Relaxed structures: P42/nmc HfO2(001) on R-3m BaGeF6(10-10)

4 cells of HfO2(001) on 1 of BaGeF6(10-10), with [010] along [0001]; the film is strained by +2.0% and −1.0% in the plane and +0.0% along its normal. The learned potential PET-MAD placed the film on the substrate, for up to three pairs of terminations. DFT then relaxed up to 6 Å on each side of the interface, with the rest of the substrate held and the rest of the film rigid, and the same atoms of each slab alone.

The interface (9 Ba, 54 F, 9 Ge, 28 Hf and 56 O atoms), relaxed in r2SCAN+rVV10:
156
Lattice="7.0581 0 0 0 7.2708 0 0 0 51.84" pbc="T T F"
F 4.658 -0.001 6.646
F 6.936 1.235 7.323
F 6.95 6.05 7.317
Ge 5.839 0.001 7.989
Ba 2.263 0.004 8.185
F 4.759 1.268 8.762
F 0.053 3.642 8.791
F 4.768 5.995 8.757
F 2.269 2.406 9.347
F 2.269 4.872 9.352
F 6.872 0.002 9.51
Ge 1.195 3.638 10.136
Ba 4.772 3.637 10.181
F 2.435 0.002 10.875
F 0.179 2.378 10.937
F 0.178 4.895 10.94
F 2.341 3.635 11.529
F 4.593 1.245 11.582
F 4.596 6.026 11.579
Ba 7.042 0.003 12.269
Ge 3.525 7.27 12.319
F 2.45 1.254 13.035
F 4.803 3.635 12.962
F 2.45 6.017 13.035
F 6.961 2.381 13.686
F 6.961 4.889 13.686
F 4.608 0 13.758
Ba 2.353 3.635 14.41
Ge 5.882 3.635 14.41
F 0.098 0 15.061
F 4.803 2.381 15.134
F 4.803 4.889 15.134
F 2.255 1.254 15.785
F 2.255 6.017 15.785
F 6.961 3.635 15.857
Ge 1.176 0 16.509
Ba 4.705 0 16.509
F 0.098 1.254 17.232
F 2.45 3.635 17.16
F 0.098 6.017 17.232
F 4.608 2.381 17.884
F 4.608 4.889 17.884
F 2.255 0 17.956
Ba 0 3.635 18.607
Ge 3.529 3.635 18.607
F 4.803 0 19.258
F 2.45 2.381 19.331
F 2.45 4.889 19.331
F 6.961 1.254 19.982
F 6.961 6.017 19.982
F 4.608 3.635 20.055
Ba 2.349 0.014 20.717
Ge 5.885 7.264 20.705
F 4.78 6.015 21.394
F 4.827 1.238 21.461
F 0.014 3.764 21.511
F 2.176 2.486 21.922
F 6.974 7.212 22.142
F 2.173 4.975 22.276
Ba 4.641 3.679 22.821
Ge 1.157 3.603 22.904
F 2.581 0.329 23.457
F 0.077 2.3 23.536
F 0.109 4.759 23.832
F 4.903 6.261 24.04
F 2.299 3.375 24.232
F 4.594 1.492 24.325
Ge 3.691 0.037 24.854
Ba 0.232 7.219 24.915
F 2.738 5.855 25.149
F 2.556 0.871 26.022
F 4.895 0.142 26.279
O 0.18 6.165 27.487
O 0.13 2.374 27.599
O 3.79 2.593 27.615
O 3.461 5.917 27.747
Hf 3.678 0.641 28.166
Hf 0.178 4.28 28.317
Hf 0.13 0.628 28.698
Hf 3.661 4.222 28.727
O 2.072 0.772 29.332
O 5.248 0.56 29.389
O 5.62 4.356 29.398
O 1.722 4.158 29.522
O 0.202 6.263 30.228
O 0.088 2.06 30.303
O 3.713 2.642 30.323
O 3.652 5.695 30.377
Hf 1.948 2.118 31.152
Hf 5.505 5.745 31.158
Hf 5.388 2.078 31.303
Hf 1.885 5.704 31.305
O 5.299 0.233 32.196
O 1.902 0.344 32.161
O 1.765 3.866 32.224
O 5.439 3.978 32.184
O 3.654 2.106 32.811
O 0.118 5.75 32.788
O 7.007 2.075 32.859
O 3.455 5.714 32.885
Hf 0.044 0.275 33.81
Hf 3.574 0.275 33.81
Hf 0.044 3.911 33.81
Hf 3.574 3.911 33.81
O 1.809 0.274 34.861
O 5.338 0.274 34.861
O 1.809 3.91 34.861
O 5.338 3.91 34.861
O 0.045 2.093 35.356
O 3.574 2.093 35.356
O 0.045 5.728 35.356
O 3.574 5.728 35.356
Hf 1.809 2.091 36.408
Hf 5.338 2.091 36.408
Hf 1.809 5.727 36.408
Hf 5.338 5.727 36.408
O 1.81 0.274 37.424
O 5.339 0.274 37.424
O 1.81 3.909 37.424
O 5.339 3.909 37.424
O 0.044 2.093 37.946
O 3.573 2.093 37.946
O 0.044 5.728 37.946
O 3.573 5.728 37.946
Hf 0.044 0.275 38.962
Hf 3.574 0.275 38.962
Hf 0.044 3.911 38.962
Hf 3.574 3.911 38.962
O 1.809 0.278 39.986
O 5.338 0.278 39.986
O 1.809 3.914 39.986
O 5.338 3.914 39.986
O 0.043 2.093 40.582
O 3.573 2.093 40.582
O 0.043 5.728 40.582
O 3.573 5.728 40.582
Hf 1.806 2.084 41.595
Hf 5.335 2.084 41.595
Hf 1.806 5.72 41.595
Hf 5.335 5.72 41.595
O 1.825 0.268 42.54
O 5.354 0.268 42.54
O 1.825 3.904 42.54
O 5.354 3.904 42.54
O 0.066 2.083 43.289
O 3.595 2.083 43.289
O 0.066 5.718 43.289
O 3.595 5.718 43.289
Hf 0.064 0.266 44.19
Hf 3.593 0.266 44.19
Hf 0.064 3.901 44.19
Hf 3.593 3.901 44.19
O 1.829 0.268 45.152
O 5.358 0.268 45.152
O 1.829 3.903 45.152
O 5.358 3.903 45.152

The strained slab of P42/nmc HfO2(001) alone (28 Hf and 56 O atoms), relaxed in r2SCAN+rVV10:
84
Lattice="7.0581 0 0 0 7.2708 0 0 0 30.72" pbc="T T F"
O 3.563 2.19 6.632
O 0.036 2.997 6.614
O 3.567 5.826 6.632
O 0.036 6.632 6.614
Hf 3.566 0.323 7.532
Hf 0.037 1.213 7.49
Hf 3.566 3.959 7.532
Hf 0.036 4.848 7.49
O 1.808 0.825 8.415
O 5.323 0.829 8.412
O 1.808 4.464 8.412
O 5.323 4.461 8.415
O 0.038 2.395 9.283
O 3.565 2.67 9.302
O 0.037 6.03 9.283
O 3.567 6.306 9.303
Hf 1.815 2.118 10.23
Hf 5.318 2.119 10.227
Hf 1.815 5.754 10.227
Hf 5.318 5.753 10.23
O 1.792 0.322 11.196
O 5.336 0.324 11.195
O 1.792 3.96 11.195
O 5.336 3.957 11.196
O 0.037 2.122 11.799
O 3.562 2.108 11.786
O 3.566 5.743 11.786
O 0.032 5.757 11.799
Hf 0.039 0.299 12.782
Hf 3.568 0.299 12.782
Hf 0.039 3.934 12.782
Hf 3.568 3.934 12.782
O 1.803 0.298 13.833
O 5.332 0.298 13.833
O 1.803 3.933 13.833
O 5.332 3.933 13.833
O 0.039 2.116 14.328
O 3.568 2.116 14.328
O 0.039 5.752 14.328
O 3.568 5.752 14.328
Hf 1.804 2.115 15.38
Hf 5.333 2.115 15.38
Hf 1.804 5.75 15.38
Hf 5.333 5.75 15.38
O 1.804 0.298 16.396
O 5.333 0.298 16.396
O 1.804 3.933 16.396
O 5.333 3.933 16.396
O 0.038 2.116 16.918
O 3.567 2.116 16.918
O 0.038 5.752 16.918
O 3.567 5.752 16.918
Hf 0.039 0.299 17.934
Hf 3.568 0.299 17.934
Hf 0.039 3.934 17.934
Hf 3.568 3.934 17.934
O 1.804 0.302 18.958
O 5.333 0.302 18.958
O 1.804 3.937 18.958
O 5.333 3.937 18.958
O 0.038 2.116 19.554
O 3.567 2.116 19.554
O 0.038 5.752 19.554
O 3.567 5.752 19.554
Hf 1.8 2.108 20.567
Hf 5.329 2.108 20.567
Hf 1.8 5.743 20.567
Hf 5.329 5.743 20.567
O 1.819 0.292 21.512
O 5.348 0.292 21.512
O 1.819 3.927 21.512
O 5.348 3.927 21.512
O 0.061 2.107 22.261
O 3.59 2.107 22.261
O 0.061 5.742 22.261
O 3.59 5.742 22.261
Hf 0.058 0.289 23.162
Hf 3.587 0.289 23.162
Hf 0.058 3.925 23.162
Hf 3.587 3.925 23.162
O 1.824 0.291 24.124
O 5.353 0.291 24.124
O 1.824 3.926 24.124
O 5.353 3.926 24.124
